Relaxed structures from a DFT study of these cases:
- Si vacancy in TaSi2 (P6222)
- Ta vacancy in TaSi2 (P6222)
- interstitial Si in TaSi2 (P6222)
- interstitial Ta in TaSi2 (P6222)
- Ta on Si's site in TaSi2 (P6222)
- off-center Si on Ta's site in TaSi2 (P6222)

They can include metastable forms and reference structures, such as a clean host or a free molecule. Learned potentials proposed many of the starting structures, and made any amorphous part.

A periodic cell (Si161Ta82), relaxed in r2SCAN:
243
Lattice="14.3266 0 0 -7.1633 12.4072 0 0 0 19.6811" pbc="T T T"
Ta 3.628 2.056 0.971
Si 1.227 3.489 1.042
Si 5.922 0.65 1.081
Si 1.17 0.706 1.094
Si 10.687 0.657 1.091
Ta 8.358 2.067 1.091
Ta 13.119 2.062 1.085
Si 6.024 3.475 1.084
Si 10.799 3.478 1.093
Si -1.26 4.788 1.068
Si 3.515 4.767 1.109
Si 8.299 4.791 1.091
Ta 1.198 6.215 1.082
Ta 5.966 6.202 1.093
Ta 10.74 6.203 1.092
Si -1.139 7.615 1.09
Si 3.643 7.621 1.092
Si 8.412 7.615 1.093
Si -3.637 8.928 1.088
Si 1.138 8.932 1.091
Si 5.915 8.929 1.094
Ta -1.187 10.337 1.089
Ta 3.585 10.344 1.095
Ta 8.352 10.343 1.089
Si -3.509 11.75 1.066
Si 1.254 11.751 1.093
Si 6.029 11.754 1.09
Ta -0.025 4.152 3.246
Ta 7.16 0.006 3.28
Ta 11.942 0.006 3.28
Si 0.02 1.326 3.304
Si 4.755 1.326 3.256
Si 9.551 1.315 3.28
Ta 2.388 2.687 3.28
Si 7.165 2.82 3.28
Si 11.937 2.82 3.281
Ta 9.551 4.139 3.28
Ta 4.801 4.152 3.314
Si -2.387 5.446 3.277
Si 7.163 5.446 3.283
Si 2.388 5.453 3.28
Si 0.001 6.965 3.277
Si 4.775 6.965 3.283
Si 9.551 6.957 3.28
Ta -2.388 8.275 3.278
Ta 2.388 8.268 3.28
Ta 7.163 8.275 3.282
Si -4.776 9.58 3.28
Si 0.001 9.586 3.28
Si 4.774 9.586 3.28
Si -2.377 11.096 3.278
Si 2.388 11.102 3.28
Si 7.152 11.096 3.282
Ta -4.776 12.334 3.28
Si 13.18 0.65 5.479
Si 3.606 0.706 5.466
Si 8.415 0.657 5.469
Ta 5.983 2.062 5.476
Ta 10.744 2.067 5.469
Si -1.248 3.475 5.477
Si 3.548 3.489 5.518
Si 8.303 3.478 5.468
Si 1.26 4.767 5.451
Si 6.036 4.788 5.493
Si 10.804 4.791 5.47
Ta -1.191 6.202 5.467
Ta 3.577 6.215 5.478
Ta 8.362 6.203 5.469
Si -3.637 7.615 5.467
Si 1.133 7.621 5.468
Si 5.914 7.615 5.471
Si -1.139 8.929 5.466
Si 3.638 8.932 5.469
Si 8.413 8.928 5.473
Ta -3.577 10.343 5.471
Ta 1.191 10.344 5.465
Ta 5.963 10.337 5.471
Si -6.042 11.75 5.495
Si -1.253 11.754 5.47
Si 3.521 11.751 5.468
Ta 1.147 2.056 5.589
Si 1.129 0.637 7.705
Si 5.904 0.653 7.658
Si 10.686 0.656 7.658
Ta 3.578 2.065 7.688
Ta 8.355 2.066 7.656
Ta 13.133 2.065 7.672
Si 1.265 3.503 7.696
Si 6.029 3.474 7.667
Si 10.806 3.477 7.658
Si -1.253 4.792 7.658
Si 3.519 4.797 7.669
Si 8.3 4.79 7.656
Ta -3.582 6.202 7.656
Ta 1.198 6.211 7.656
Ta 5.967 6.202 7.661
Si -1.136 7.613 7.654
Si 3.637 7.621 7.661
Si 8.415 7.611 7.656
Si -3.641 8.928 7.655
Si 1.134 8.93 7.653
Si 5.914 8.928 7.659
Ta -1.199 10.337 7.655
Ta 3.584 10.341 7.658
Ta 8.355 10.331 7.664
Si 6.023 11.746 7.667
Si -3.528 11.754 7.658
Si 1.251 11.751 7.655
Ta 7.164 -0.001 9.841
Si 9.55 1.312 9.842
Si 7.165 2.823 9.844
Si 11.935 2.825 9.847
Ta 9.55 4.136 9.842
Si -2.389 5.448 9.841
Si 7.164 5.446 9.844
Si 0 6.961 9.839
Si 4.774 6.961 9.846
Si 9.551 6.959 9.842
Ta -2.387 8.27 9.841
Ta 2.385 8.274 9.843
Ta 7.163 8.269 9.844
Si -4.775 9.581 9.845
Si -0.001 9.584 9.84
Si 4.775 9.583 9.845
Si -2.389 11.094 9.84
Si 2.386 11.096 9.841
Si 7.162 11.092 9.849
Ta 4.773 12.406 9.849
Si -0.004 1.313 9.855
Si 4.776 1.31 9.851
Si 2.387 2.83 9.86
Ta -0.005 4.141 9.855
Ta 4.776 4.141 9.85
Si 2.386 5.456 9.85
Ta -4.773 12.402 9.859
Si 3.642 0.655 12.032
Si 8.415 0.656 12.027
Si 13.188 0.654 12.033
Ta 1.193 2.068 12.033
Ta 5.972 2.069 12.028
Ta 10.744 2.067 12.03
Si -1.255 3.48 12.032
Si 3.524 3.484 12.031
Si 8.3 3.481 12.029
Si 1.253 4.794 12.031
Si 6.03 4.794 12.03
Si 10.802 4.792 12.028
Ta -1.195 6.204 12.027
Ta 3.583 6.207 12.031
Ta 8.358 6.204 12.029
Si -3.64 7.615 12.027
Si 1.134 7.618 12.027
Si 5.912 7.617 12.03
Si -1.136 8.927 12.026
Si 3.639 8.928 12.029
Si 8.415 8.926 12.029
Ta -3.582 10.338 12.028
Ta 1.192 10.34 12.027
Ta 5.967 10.338 12.031
Si -6.031 11.749 12.033
Si -1.251 11.75 12.025
Si 3.521 11.751 12.029
Si 1.133 0.655 14.21
Si 5.914 0.654 14.209
Si 10.687 0.656 14.215
Ta 3.583 2.068 14.209
Ta 8.358 2.067 14.212
Ta 13.13 2.069 14.213
Si 1.251 3.484 14.211
Si 6.031 3.48 14.21
Si 10.802 3.481 14.213
Si -1.254 4.794 14.211
Si 3.523 4.794 14.211
Si 8.3 4.792 14.214
Ta -3.582 6.204 14.213
Ta 1.193 6.207 14.21
Ta 5.97 6.204 14.215
Si -1.136 7.617 14.212
Si 3.642 7.618 14.214
Si 8.415 7.615 14.214
Si -3.64 8.926 14.212
Si 1.137 8.928 14.213
Si 5.911 8.927 14.216
Ta -5.969 10.338 14.214
Ta -1.192 10.338 14.21
Ta 3.583 10.34 14.215
Si -3.52 11.749 14.208
Si 1.254 11.751 14.212
Si 6.026 11.75 14.216
Ta 11.938 -0.001 16.4
Si -0.001 1.31 16.39
Si 4.779 1.313 16.387
Si 9.552 1.312 16.399
Si 2.388 2.83 16.382
Si 7.167 2.825 16.394
Si 11.937 2.823 16.397
Ta 0 4.141 16.391
Ta 4.781 4.141 16.387
Ta 9.552 4.136 16.399
Si -2.389 5.446 16.397
Si 7.165 5.448 16.4
Si 2.39 5.456 16.391
Si 0.001 6.961 16.395
Si 4.776 6.961 16.402
Si 9.551 6.959 16.4
Ta -2.388 8.269 16.397
Ta 2.39 8.274 16.399
Ta 7.163 8.27 16.401
Si -4.776 9.581 16.396
Si 0.001 9.583 16.397
Si 4.777 9.584 16.401
Si -2.387 11.092 16.392
Si 2.389 11.096 16.4
Si 7.164 11.094 16.401
Ta -4.778 12.402 16.382
Ta 0.003 12.406 16.393
Si 3.646 0.637 18.537
Si 3.51 3.503 18.546
Si 8.417 0.656 18.583
Si 13.198 0.653 18.583
Ta 1.197 2.065 18.554
Ta 5.969 2.065 18.57
Ta 10.747 2.066 18.585
Si -1.254 3.474 18.574
Si 8.296 3.477 18.584
Si 1.256 4.797 18.573
Si 6.028 4.792 18.583
Si 10.802 4.79 18.586
Ta -1.192 6.202 18.58
Ta 3.577 6.211 18.585
Ta 8.357 6.202 18.585
Si -3.639 7.611 18.585
Si 1.139 7.621 18.581
Si 5.912 7.613 18.588
Si -1.139 8.928 18.583
Si 3.642 8.93 18.588
Si 8.416 8.928 18.586
Ta -3.58 10.331 18.578
Ta 1.192 10.341 18.584
Ta 5.974 10.337 18.587
Si -1.247 11.746 18.574
Si -6.023 11.754 18.583
Si 3.524 11.751 18.587

A periodic cell (Si163Ta80), relaxed in r2SCAN:
243
Lattice="14.3266 0 0 -7.1633 12.4072 0 0 0 19.6811" pbc="T T T"
Si 1.216 0.631 1.073
Si 5.928 0.659 1.092
Si 10.692 0.659 1.093
Ta 3.625 2.085 1.093
Ta 8.352 2.063 1.096
Si -0.575 2.425 1.093
Si 10.82 3.421 1.066
Si 6.047 3.482 1.096
Si 1.486 3.615 1.093
Si 3.621 4.848 1.093
Si 8.326 4.783 1.088
Si -1.233 4.873 1.113
Ta -3.565 6.175 1.094
Ta 1.23 6.232 1.094
Ta 5.997 6.219 1.093
Si -1.121 7.617 1.091
Si 3.651 7.632 1.091
Si 8.421 7.619 1.093
Si -3.64 8.927 1.093
Si 1.147 8.94 1.095
Si 5.918 8.955 1.099
Ta -1.193 10.34 1.093
Ta 3.575 10.337 1.091
Ta -5.986 10.368 1.092
Si -3.515 11.764 1.096
Si 1.266 11.76 1.093
Si 5.985 11.796 1.121
Si 11.979 2.683 3.23
Ta 0.027 4.09 3.242
Ta 2.379 0.007 3.286
Si -0.068 1.315 3.274
Si 4.784 1.308 3.286
Si 9.548 1.296 3.284
Si 2.431 2.81 3.299
Si 7.173 2.816 3.286
Ta 4.797 4.138 3.288
Ta 9.574 4.107 3.269
Si -2.37 5.417 3.289
Si 2.411 5.445 3.278
Si 7.183 5.438 3.28
Si 9.559 6.948 3.281
Si 0.004 6.959 3.277
Si 4.788 6.961 3.284
Ta -2.385 8.264 3.275
Ta 2.392 8.268 3.28
Ta 7.17 8.267 3.281
Si -4.775 9.585 3.28
Si -0.001 9.581 3.281
Si 4.777 9.584 3.284
Si -2.391 11.096 3.283
Si 2.382 11.09 3.278
Si 7.155 11.08 3.291
Ta -0.004 12.397 3.282
Ta 4.758 12.39 3.325
Si 13.181 0.645 5.495
Si 3.639 0.654 5.47
Si 8.41 0.651 5.469
Ta 1.196 2.062 5.458
Ta 5.974 2.065 5.471
Ta 10.74 2.062 5.473
Si -1.256 3.469 5.45
Si 3.536 3.481 5.472
Si 8.311 3.474 5.466
Si 1.251 4.783 5.456
Si 6.039 4.79 5.471
Si 10.811 4.773 5.464
Ta -1.192 6.197 5.463
Ta 3.584 6.201 5.468
Ta 8.369 6.196 5.467
Si -3.631 7.611 5.464
Si 1.139 7.61 5.466
Si 5.917 7.612 5.469
Si -1.137 8.921 5.465
Si 3.64 8.923 5.471
Si 8.419 8.92 5.469
Ta -3.585 10.34 5.465
Ta 1.191 10.332 5.469
Ta 5.972 10.331 5.479
Si -1.252 11.747 5.471
Si 3.513 11.741 5.479
Si -6.034 11.753 5.47
Si 1.253 3.475 7.648
Si -1.248 4.782 7.647
Ta -3.579 6.199 7.648
Si 1.137 0.655 7.654
Si 5.911 0.652 7.656
Si 10.686 0.652 7.656
Ta -1.192 2.068 7.66
Ta 3.583 2.066 7.654
Ta 8.358 2.064 7.656
Si 6.03 3.478 7.655
Si 10.807 3.475 7.656
Si 3.523 4.789 7.656
Si 8.302 4.787 7.653
Ta 1.194 6.196 7.651
Ta 5.97 6.2 7.656
Si -1.136 7.61 7.652
Si 3.64 7.611 7.655
Si 8.416 7.609 7.655
Si -3.637 8.925 7.653
Si 1.135 8.922 7.655
Si 5.912 8.919 7.658
Ta -1.194 10.334 7.654
Ta 3.582 10.334 7.659
Ta 8.358 10.334 7.654
Si -3.524 11.749 7.655
Si 1.251 11.748 7.656
Si 6.028 11.749 7.66
Si 0.002 1.309 9.842
Si 4.774 1.31 9.842
Si 9.551 1.31 9.841
Si 2.387 2.822 9.84
Si 7.163 2.823 9.841
Si 11.939 2.823 9.842
Ta 0.002 4.133 9.838
Ta 4.776 4.134 9.841
Ta 9.552 4.134 9.839
Si -2.385 5.447 9.836
Si 2.387 5.446 9.841
Si 7.165 5.445 9.84
Si 0.001 6.957 9.838
Si 4.776 6.958 9.841
Si 9.554 6.958 9.838
Ta -2.387 8.27 9.84
Ta 2.388 8.269 9.841
Ta 7.165 8.269 9.842
Si -4.774 9.581 9.841
Si 0 9.58 9.84
Si 4.777 9.581 9.843
Si -2.388 11.094 9.84
Si 2.387 11.094 9.841
Si 7.166 11.093 9.844
Ta -4.775 12.405 9.842
Ta -0.001 12.406 9.841
Ta 4.776 12.405 9.842
Si 3.638 0.658 12.03
Si 8.413 0.656 12.026
Si 13.19 0.656 12.026
Ta 1.193 2.07 12.03
Ta 5.968 2.069 12.027
Ta 10.743 2.069 12.026
Si -1.253 3.483 12.026
Si 3.522 3.48 12.027
Si 8.298 3.482 12.025
Si 1.25 4.792 12.028
Si 6.026 4.793 12.027
Si 10.802 4.795 12.024
Ta -1.195 6.205 12.026
Ta 3.58 6.205 12.027
Ta 8.356 6.207 12.026
Si -3.641 7.618 12.027
Si 1.134 7.616 12.026
Si 5.911 7.618 12.028
Si -1.137 8.928 12.027
Si 3.639 8.928 12.027
Si 8.415 8.931 12.029
Ta -3.582 10.341 12.028
Ta 1.192 10.339 12.026
Ta 5.969 10.341 12.029
Si -6.026 11.755 12.032
Si -1.254 11.753 12.028
Si 3.522 11.752 12.027
Si 1.13 0.664 14.221
Si 5.906 0.658 14.213
Si 10.683 0.656 14.212
Ta -1.193 2.07 14.208
Ta 3.575 2.071 14.217
Ta 8.353 2.071 14.209
Si 1.248 3.484 14.22
Si 6.023 3.482 14.213
Si 10.801 3.482 14.208
Si -1.252 4.793 14.214
Si 3.521 4.792 14.212
Si 8.293 4.796 14.209
Ta 1.193 6.206 14.214
Ta 5.967 6.206 14.212
Ta 10.741 6.207 14.214
Si -1.138 7.616 14.213
Si 3.639 7.618 14.212
Si 8.41 7.62 14.213
Si -3.641 8.931 14.214
Si 1.133 8.928 14.212
Si 5.909 8.932 14.215
Ta -5.972 10.344 14.22
Ta -1.198 10.342 14.214
Ta 3.579 10.341 14.212
Si -3.528 11.754 14.215
Si 1.249 11.753 14.212
Si 6.026 11.757 14.212
Ta 2.383 0.005 16.405
Ta 7.156 0.001 16.399
Si -0.012 1.314 16.418
Si 4.772 1.318 16.402
Si 9.537 1.308 16.389
Si 2.38 2.827 16.412
Si 7.16 2.826 16.397
Si 11.924 2.821 16.373
Ta -0.004 4.14 16.41
Ta 4.775 4.139 16.4
Ta 9.545 4.142 16.389
Si -2.39 5.441 16.398
Si 2.395 5.457 16.396
Si 7.163 5.454 16.399
Si -0.002 6.96 16.398
Si 4.78 6.97 16.397
Si 9.546 6.967 16.399
Ta -2.389 8.268 16.402
Ta 2.388 8.277 16.396
Ta 7.163 8.286 16.401
Si -4.775 9.593 16.404
Si -0.004 9.586 16.397
Si 4.776 9.596 16.402
Si -2.394 11.098 16.403
Si 2.381 11.093 16.399
Si 7.151 11.112 16.404
Ta 4.768 12.406 16.395
Ta 10.722 2.061 18.542
Si 3.641 0.659 18.591
Si 8.407 0.653 18.589
Si 13.089 0.761 18.638
Ta 1.168 2.114 18.625
Ta 5.968 2.073 18.588
Si -1.283 3.419 18.594
Si 3.533 3.501 18.59
Si 8.3 3.481 18.584
Si 1.261 4.836 18.569
Si 6.035 4.802 18.584
Si 10.785 4.792 18.577
Ta -1.192 6.192 18.582
Ta 3.594 6.221 18.58
Ta 8.357 6.212 18.587
Si -3.637 7.615 18.588
Si 1.137 7.625 18.582
Si 5.913 7.638 18.588
Si -1.137 8.924 18.585
Si 3.637 8.94 18.582
Si 8.409 8.94 18.587
Ta -3.587 10.346 18.593
Ta 1.183 10.341 18.586
Ta 5.956 10.374 18.599
Si -6.045 11.782 18.579
Si -1.254 11.751 18.587
Si 3.509 11.757 18.584
